Relaxed structures from a DFT study of interstitial H at the 30° Shockley partial in Si (Fd-3m)

They can include metastable forms and reference structures, such as a clean host or a free molecule. Learned potentials proposed many of the starting structures, and made any amorphous part.

The defect in the dipole's cell (HSi576, charge +1), relaxed in r2SCAN:
577
Lattice="20.5541 -18.8822 0.9265 19.5229 18.8822 -0.7957 0 0 15.3992" pbc="T T T"
Si 11.993 9.025 -0.315
Si 27.569 9.821 -0.27
Si 25.383 6.673 -0.167
Si 25.363 9.021 -0.182
Si 14.232 9.807 -0.204
Si 14.259 12.175 -0.187
Si 16.554 3.53 -0.08
Si 23.227 3.529 -0.058
Si 16.501 5.886 -0.149
Si 23.174 5.882 -0.118
Si 18.727 6.666 -0.119
Si 18.707 9.023 -0.14
Si 20.931 9.805 -0.134
Si 20.939 12.162 -0.111
Si 16.501 12.949 -0.121
Si 23.158 12.949 -0.135
Si 16.559 15.307 -0.054
Si 23.192 15.305 -0.073
Si 21.02 2.739 -0.037
Si 18.801 16.104 -0.027
Si 12.381 -0.41 0.144
Si 18.92 -0.398 0.087
Si 14.555 0.389 0.073
Si 21.126 0.386 0.071
Si 12.423 -2.777 0.266
Si 25.746 -2.753 0.272
Si 28.085 -6.667 0.411
Si 10.288 -6.033 0.433
Si 10.284 -3.724 0.435
Si 30.321 -5.843 0.511
Si 30.324 -3.451 0.462
Si 8.049 -6.728 0.551
Si 5.875 -2.772 0.665
Si 32.595 -2.712 0.819
Si 5.947 -0.391 0.835
Si 3.781 0.41 0.923
Si 39.559 -0.411 1.055
Si 37.374 0.399 1.103
Si 4.061 2.763 1.154
Si 6.33 3.528 1.239
Si 32.847 -0.368 1.261
Si 6.375 5.892 1.318
Si 33.117 3.608 1.421
Si 33.136 5.948 1.473
Si 8.625 6.644 1.52
Si 28.685 6.752 1.633
Si 28.681 9.082 1.643
Si 10.875 9.836 1.582
Si 9.181 -0.622 1.714
Si 10.949 2.693 1.681
Si 30.908 2.884 1.656
Si 13.137 5.877 1.683
Si 15.359 9.025 1.733
Si 13.174 3.514 1.765
Si 26.541 3.55 1.81
Si 19.844 5.88 1.816
Si 26.5 5.904 1.752
Si 15.368 6.664 1.76
Si 22.061 6.664 1.807
Si 22.038 9.017 1.789
Si 17.591 9.805 1.782
Si 24.253 9.8 1.752
Si 24.253 12.15 1.773
Si 17.61 12.163 1.805
Si 19.839 12.949 1.824
Si 17.683 2.744 1.87
Si 24.345 2.746 1.872
Si 19.901 3.526 1.878
Si 19.889 15.306 1.89
Si 22.114 16.105 1.876
Si 15.604 -0.398 2.047
Si 22.252 -0.403 2.004
Si 28.839 -0.38 1.981
Si 11.243 0.367 2.038
Si 17.812 0.392 2.013
Si 24.445 0.392 1.985
Si 17.967 -16.115 2.083
Si 20.19 -15.317 2.069
Si 20.241 -12.961 2.145
Si 20.176 -3.537 2.12
Si 15.728 -2.751 2.131
Si 22.392 -2.756 2.13
Si 15.822 -12.152 2.198
Si 22.47 -12.179 2.164
Si 15.822 -9.804 2.227
Si 22.486 -9.82 2.196
Si 18.038 -9.024 2.191
Si 24.718 -9.043 2.246
Si 18.015 -6.671 2.181
Si 24.707 -6.682 2.228
Si 13.572 -5.899 2.243
Si 20.232 -5.891 2.174
Si 13.529 -3.547 2.193
Si 26.899 -3.532 2.232
Si 11.386 -9.055 2.349
Si 26.938 -5.895 2.308
Si 9.167 -2.882 2.325
Si 29.122 -2.709 2.316
Si 30.908 0.618 2.27
Si 29.2 -9.856 2.405
Si 11.376 -6.718 2.371
Si 31.451 -6.663 2.466
Si 6.941 -5.955 2.495
Si 6.958 -3.616 2.541
Si 33.7 -5.909 2.654
Si 33.747 -3.543 2.72
Si 7.246 0.364 2.691
Si 36.016 -2.777 2.804
Si 2.73 -0.409 2.847
Si 0.547 0.4 2.892
Si 36.309 -0.424 3.017
Si 34.15 0.381 3.099
Si 7.474 2.704 3.148
Si 34.206 2.763 3.291
Si 32.031 6.723 3.416
Si 9.745 3.43 3.537
Si 29.795 3.726 3.545
Si 9.751 5.821 3.479
Si 29.79 6.035 3.548
Si 11.993 9.024 3.533
Si 11.987 6.644 3.58
Si 14.233 9.805 3.646
Si 27.574 9.831 3.591
Si 14.319 2.736 3.732
Si 27.66 2.771 3.729
Si 16.495 5.883 3.703
Si 23.18 5.885 3.735
Si 18.722 6.664 3.733
Si 25.389 6.679 3.683
Si 18.706 9.022 3.712
Si 25.366 9.029 3.67
Si 20.931 9.806 3.717
Si 14.258 12.172 3.661
Si 20.945 12.164 3.74
Si 16.499 12.946 3.732
Si 23.167 12.951 3.715
Si 21.028 2.742 3.816
Si 16.545 3.525 3.773
Si 23.236 3.531 3.794
Si 16.556 15.305 3.799
Si 23.213 15.308 3.776
Si 18.794 16.103 3.828
Si 18.957 -0.395 3.938
Si 25.533 -0.4 3.936
Si 21.161 0.39 3.928
Si 27.706 0.405 3.874
Si 21.28 -16.115 3.984
Si 16.887 -15.31 4.031
Si 23.52 -15.321 4.015
Si 19.058 -2.748 4.035
Si 12.227 -0.426 4.048
Si 14.441 0.387 3.952
Si 16.92 -12.954 4.103
Si 23.577 -12.962 4.092
Si 19.14 -12.169 4.079
Si 19.147 -9.812 4.112
Si 21.371 -9.032 4.118
Si 21.351 -6.676 4.106
Si 16.905 -5.888 4.107
Si 23.577 -5.899 4.137
Si 16.85 -3.536 4.056
Si 23.525 -3.543 4.076
Si 12.416 -2.771 4.124
Si 25.745 -2.749 4.119
Si 25.819 -12.189 4.16
Si 12.511 -9.827 4.241
Si 25.844 -9.822 4.184
Si 14.715 -9.022 4.161
Si 14.694 -6.674 4.155
Si 28.084 -9.044 4.302
Si 28.092 -6.665 4.257
Si 10.243 -5.907 4.291
Si 10.224 -3.547 4.299
Si 30.345 -3.457 4.294
Si 8.041 -6.71 4.409
Si 30.331 -5.846 4.353
Si 5.917 -2.794 4.511
Si 32.632 -2.741 4.64
Si 6.128 -0.431 4.635
Si 3.919 0.39 4.743
Si 30.947 0.618 4.733
Si 39.524 -0.412 4.933
Si 33.004 -0.409 4.981
Si 37.348 0.399 4.979
Si 4.081 2.754 4.998
Si 6.344 3.517 5.075
Si 33.142 3.623 5.234
Si 6.384 5.885 5.16
Si 33.146 5.961 5.316
Si 30.943 2.875 5.37
Si 8.63 6.641 5.365
Si 10.875 9.834 5.431
Si 10.921 2.679 5.546
Si 13.126 5.867 5.536
Si 28.691 6.742 5.499
Si 28.687 9.075 5.504
Si 13.158 3.5 5.619
Si 26.502 5.904 5.605
Si 15.361 6.658 5.612
Si 15.355 9.022 5.585
Si 22.036 9.017 5.64
Si 17.588 9.803 5.634
Si 24.251 9.8 5.604
Si 24.248 12.148 5.63
Si 29.009 -0.356 5.721
Si 17.684 2.745 5.717
Si 24.353 2.745 5.729
Si 19.9 3.528 5.726
Si 26.552 3.55 5.653
Si 19.844 5.882 5.665
Si 22.06 6.665 5.657
Si 17.609 12.163 5.657
Si 19.839 12.95 5.673
Si 19.893 15.308 5.738
Si 22.12 16.107 5.721
Si 17.827 0.394 5.837
Si 17.967 -16.113 5.936
Si 20.191 -15.314 5.924
Si 15.631 -0.399 5.853
Si 22.268 -0.401 5.881
Si 24.476 0.394 5.864
Si 20.24 -12.957 5.996
Si 22.469 -12.172 6.017
Si 15.832 -12.146 6.041
Si 22.488 -9.813 6.047
Si 18.042 -9.02 6.042
Si 18.017 -6.667 6.035
Si 20.235 -5.888 6.026
Si 13.534 -3.551 6.042
Si 20.179 -3.533 5.972
Si 15.732 -2.752 5.973
Si 22.398 -2.754 5.983
Si 11.091 0.349 5.989
Si 15.826 -9.798 6.076
Si 24.722 -9.035 6.097
Si 24.716 -6.672 6.076
Si 13.576 -5.903 6.084
Si 26.922 -3.516 6.073
Si 29.158 -2.693 6.143
Si 11.388 -9.057 6.168
Si 11.379 -6.722 6.17
Si 26.951 -5.884 6.152
Si 29.201 -9.858 6.253
Si 31.448 -6.666 6.316
Si 9.142 -2.872 6.306
Si 6.934 -5.956 6.36
Si 6.941 -3.619 6.426
Si 33.698 -5.918 6.505
Si 33.747 -3.554 6.568
Si 7.091 0.393 6.647
Si 36.007 -2.777 6.656
Si 2.769 -0.406 6.657
Si 0.573 0.397 6.721
Si 36.231 -0.416 6.881
Si 34.063 0.43 6.923
Si 9.142 -0.62 6.961
Si 7.447 2.723 7.019
Si 34.185 2.79 7.133
Si 29.843 3.602 7.343
Si 9.745 5.827 7.333
Si 32.035 6.74 7.257
Si 9.732 3.44 7.394
Si 29.831 5.951 7.382
Si 11.983 6.646 7.432
Si 11.991 9.026 7.384
Si 27.569 9.821 7.443
Si 25.383 6.673 7.533
Si 25.363 9.022 7.519
Si 14.231 9.806 7.498
Si 14.257 12.174 7.515
Si 14.331 2.736 7.579
Si 27.675 2.773 7.583
Si 16.55 3.532 7.621
Si 23.229 3.53 7.641
Si 16.499 5.887 7.553
Si 23.174 5.883 7.584
Si 18.724 6.666 7.582
Si 18.706 9.023 7.563
Si 20.929 9.806 7.568
Si 20.938 12.163 7.593
Si 23.157 12.949 7.568
Si 16.497 12.952 7.582
Si 23.192 15.305 7.631
Si 27.911 0.432 7.681
Si 21.021 2.74 7.664
Si 16.553 15.313 7.652
Si 18.796 16.104 7.677
Si 21.286 -16.117 7.832
Si 12.379 -0.41 7.843
Si 18.921 -0.397 7.79
Si 25.672 -0.397 7.775
Si 14.551 0.39 7.773
Si 21.129 0.387 7.777
Si 16.88 -15.306 7.88
Si 23.527 -15.325 7.857
Si 23.58 -12.966 7.937
Si 19.139 -12.167 7.93
Si 16.843 -3.533 7.908
Si 23.54 -3.532 7.924
Si 19.052 -2.749 7.885
Si 16.918 -12.949 7.952
Si 25.823 -12.197 8.005
Si 19.149 -9.81 7.962
Si 25.844 -9.828 8.032
Si 14.712 -9.023 8.011
Si 21.374 -9.028 7.969
Si 14.685 -6.674 8.007
Si 21.359 -6.67 7.956
Si 16.896 -5.886 7.958
Si 23.588 -5.892 7.986
Si 12.422 -2.777 7.967
Si 25.773 -2.749 7.966
Si 12.496 -9.8 8.089
Si 28.087 -6.669 8.106
Si 10.288 -6.033 8.135
Si 10.283 -3.724 8.136
Si 30.331 -3.463 8.14
Si 28.083 -9.049 8.151
Si 30.323 -5.853 8.204
Si 8.049 -6.727 8.258
Si 5.875 -2.771 8.37
Si 32.61 -2.77 8.486
Si 5.951 -0.391 8.544
Si 3.787 0.409 8.635
Si 32.883 -0.425 8.757
Si 39.531 -0.41 8.772
Si 37.331 0.397 8.822
Si 4.062 2.763 8.858
Si 6.331 3.528 8.941
Si 6.375 5.892 9.018
Si 33.143 3.639 9.089
Si 33.14 5.974 9.162
Si 8.625 6.643 9.22
Si 30.913 0.63 9.254
Si 30.934 2.919 9.308
Si 28.707 6.71 9.327
Si 28.693 9.052 9.341
Si 10.873 9.834 9.282
Si 9.185 -0.623 9.416
Si 10.95 2.693 9.381
Si 13.136 5.878 9.383
Si 26.507 5.901 9.446
Si 15.356 9.028 9.437
Si 13.173 3.515 9.465
Si 26.545 3.548 9.502
Si 19.843 5.88 9.516
Si 15.366 6.666 9.462
Si 22.06 6.664 9.507
Si 22.038 9.017 9.489
Si 17.588 9.807 9.484
Si 24.253 9.8 9.453
Si 24.254 12.149 9.474
Si 17.606 12.167 9.508
Si 19.835 12.952 9.526
Si 17.681 2.744 9.568
Si 24.351 2.743 9.566
Si 19.899 3.526 9.577
Si 19.884 15.309 9.594
Si 22.11 16.105 9.578
Si 15.599 -0.399 9.746
Si 22.283 -0.403 9.692
Si 28.92 -0.407 9.739
Si 11.245 0.368 9.739
Si 17.805 0.392 9.71
Si 24.493 0.39 9.665
Si 17.958 -16.115 9.785
Si 20.186 -15.319 9.77
Si 20.238 -12.961 9.846
Si 20.181 -3.534 9.818
Si 15.727 -2.752 9.831
Si 22.4 -2.754 9.827
Si 22.469 -12.179 9.865
Si 15.831 -12.145 9.893
Si 15.825 -9.798 9.925
Si 22.486 -9.819 9.896
Si 18.042 -9.02 9.89
Si 24.72 -9.042 9.946
Si 18.018 -6.668 9.88
Si 24.711 -6.679 9.927
Si 13.572 -5.903 9.942
Si 20.236 -5.888 9.872
Si 13.528 -3.55 9.893
Si 26.911 -3.533 9.932
Si 11.389 -9.06 10.047
Si 26.946 -5.897 10.007
Si 9.169 -2.883 10.027
Si 29.153 -2.743 10.02
Si 29.198 -9.857 10.105
Si 11.376 -6.723 10.071
Si 31.443 -6.666 10.169
Si 6.941 -5.954 10.199
Si 6.96 -3.616 10.243
Si 33.691 -5.912 10.356
Si 33.735 -3.547 10.43
Si 7.254 0.366 10.393
Si 35.992 -2.77 10.506
Si 2.717 -0.409 10.551
Si 0.528 0.4 10.598
Si 36.158 -0.402 10.708
Si 33.945 0.441 10.78
Si 7.477 2.705 10.849
Si 34.163 2.797 10.999
Si 32.032 6.712 11.119
Si 9.747 3.431 11.237
Si 9.752 5.822 11.179
Si 29.808 5.97 11.246
Si 11.992 9.027 11.235
Si 29.799 3.638 11.255
Si 11.987 6.646 11.281
Si 14.229 9.812 11.349
Si 27.58 9.816 11.285
Si 14.319 2.736 11.431
Si 27.64 2.774 11.432
Si 16.495 5.883 11.403
Si 23.182 5.882 11.43
Si 18.721 6.664 11.432
Si 25.392 6.675 11.379
Si 18.706 9.022 11.411
Si 25.369 9.025 11.367
Si 20.93 9.806 11.416
Si 14.249 12.182 11.37
Si 20.944 12.164 11.439
Si 16.49 12.956 11.43
Si 23.166 12.95 11.414
Si 21.028 2.741 11.51
Si 16.545 3.525 11.472
Si 23.236 3.529 11.488
Si 16.542 15.317 11.504
Si 23.213 15.308 11.475
Si 18.781 16.106 11.528
Si 18.959 -0.396 11.626
Si 25.561 -0.406 11.626
Si 21.164 0.388 11.61
Si 27.737 0.423 11.586
Si 21.273 -16.116 11.687
Si 16.868 -15.313 11.73
Si 23.515 -15.322 11.715
Si 19.058 -2.75 11.732
Si 12.228 -0.427 11.748
Si 14.441 0.387 11.652
Si 16.909 -12.955 11.805
Si 23.573 -12.964 11.792
Si 19.132 -12.172 11.779
Si 19.143 -9.814 11.812
Si 21.368 -9.034 11.818
Si 21.35 -6.677 11.806
Si 16.903 -5.891 11.806
Si 23.577 -5.901 11.836
Si 16.849 -3.538 11.755
Si 23.527 -3.544 11.774
Si 12.416 -2.773 11.823
Si 25.751 -2.756 11.819
Si 25.816 -12.191 11.86
Si 12.507 -9.835 11.941
Si 25.84 -9.825 11.885
Si 14.713 -9.029 11.862
Si 14.692 -6.679 11.855
Si 28.081 -9.049 12.003
Si 28.087 -6.671 11.962
Si 10.245 -5.911 11.991
Si 10.225 -3.551 11.999
Si 30.334 -3.473 12.015
Si 8.046 -6.721 12.106
Si 30.325 -5.858 12.063
Si 5.916 -2.792 12.21
Si 32.607 -2.741 12.349
Si 6.13 -0.43 12.331
Si 3.922 0.391 12.436
Si 39.46 -0.405 12.617
Si 32.88 -0.399 12.702
Si 37.255 0.405 12.675
Si 4.081 2.754 12.696
Si 6.345 3.518 12.774
Si 6.384 5.886 12.859
Si 33.12 3.627 12.969
Si 33.137 5.963 13.029
Si 8.63 6.642 13.065
Si 10.874 9.836 13.134
Si 10.923 2.68 13.246
Si 30.91 2.911 13.154
Si 13.127 5.867 13.236
Si 28.702 6.712 13.199
Si 28.691 9.053 13.195
Si 13.16 3.5 13.319
Si 26.501 5.901 13.302
Si 15.361 6.659 13.311
Si 15.355 9.023 13.283
Si 22.038 9.015 13.337
Si 17.588 9.805 13.33
Si 24.252 9.797 13.301
Si 24.25 12.146 13.327
Si 17.686 2.744 13.414
Si 24.344 2.742 13.423
Si 19.902 3.526 13.423
Si 26.538 3.549 13.365
Si 19.846 5.88 13.362
Si 22.062 6.663 13.353
Si 17.608 12.165 13.351
Si 19.838 12.952 13.369
Si 19.891 15.31 13.433
Si 22.119 16.107 13.416
Si 28.844 -0.396 13.509
Si 17.831 0.392 13.531
Si 24.456 0.389 13.546
Si 30.925 0.613 13.464
Si 17.94 -16.115 13.643
Si 20.173 -15.32 13.622
Si 15.634 -0.4 13.55
Si 22.257 -0.404 13.561
Si 20.23 -12.962 13.697
Si 22.461 -12.177 13.716
Si 15.825 -12.149 13.748
Si 22.482 -9.819 13.747
Si 18.039 -9.023 13.742
Si 18.014 -6.671 13.734
Si 20.232 -5.891 13.725
Si 13.534 -3.554 13.741
Si 20.176 -3.537 13.67
Si 15.732 -2.753 13.672
Si 22.393 -2.756 13.679
Si 11.093 0.349 13.689
Si 15.823 -9.801 13.778
Si 24.715 -9.043 13.797
Si 24.705 -6.682 13.778
Si 13.576 -5.906 13.784
Si 26.899 -3.535 13.783
Si 11.389 -9.066 13.871
Si 11.379 -6.729 13.87
Si 26.938 -5.898 13.858
Si 29.127 -2.721 13.863
Si 29.201 -9.858 13.955
Si 31.446 -6.665 14.026
Si 9.143 -2.872 14.004
Si 6.935 -5.957 14.052
Si 6.943 -3.62 14.121
Si 33.69 -5.897 14.215
Si 33.726 -3.526 14.292
Si 2.76 -0.404 14.337
Si 7.093 0.394 14.343
Si 35.993 -2.767 14.364
Si 0.559 0.4 14.395
Si 36.183 -0.406 14.611
Si 9.142 -0.62 14.658
Si 33.986 0.397 14.7
Si 7.448 2.724 14.718
H 31.212 0.568 14.94
Si 34.162 2.769 14.857
Si 9.745 5.828 15.032
Si 32.024 6.73 14.976
Si 9.732 3.44 15.093
Si 29.82 3.621 15.125
Si 29.81 5.96 15.116
Si 11.984 6.646 15.131
Si 14.333 2.736 15.278
Si 27.652 2.766 15.285
Si 27.76 0.411 15.422
Si 21.281 -16.117 15.527
Si 25.575 -0.402 15.486
Si 16.857 -15.315 15.591
Si 23.524 -15.326 15.552
Si 23.578 -12.966 15.635
Si 19.131 -12.174 15.632
Si 16.842 -3.534 15.607
Si 23.524 -3.543 15.625
Si 19.051 -2.75 15.584
Si 16.909 -12.958 15.658
Si 25.821 -12.197 15.704
Si 19.144 -9.816 15.662
Si 25.843 -9.829 15.732
Si 14.708 -9.026 15.713
Si 21.368 -9.035 15.669
Si 14.683 -6.677 15.708
Si 21.35 -6.678 15.656
Si 16.895 -5.888 15.658
Si 23.576 -5.9 15.687
Si 12.494 -9.808 15.795
Si 28.082 -9.048 15.852
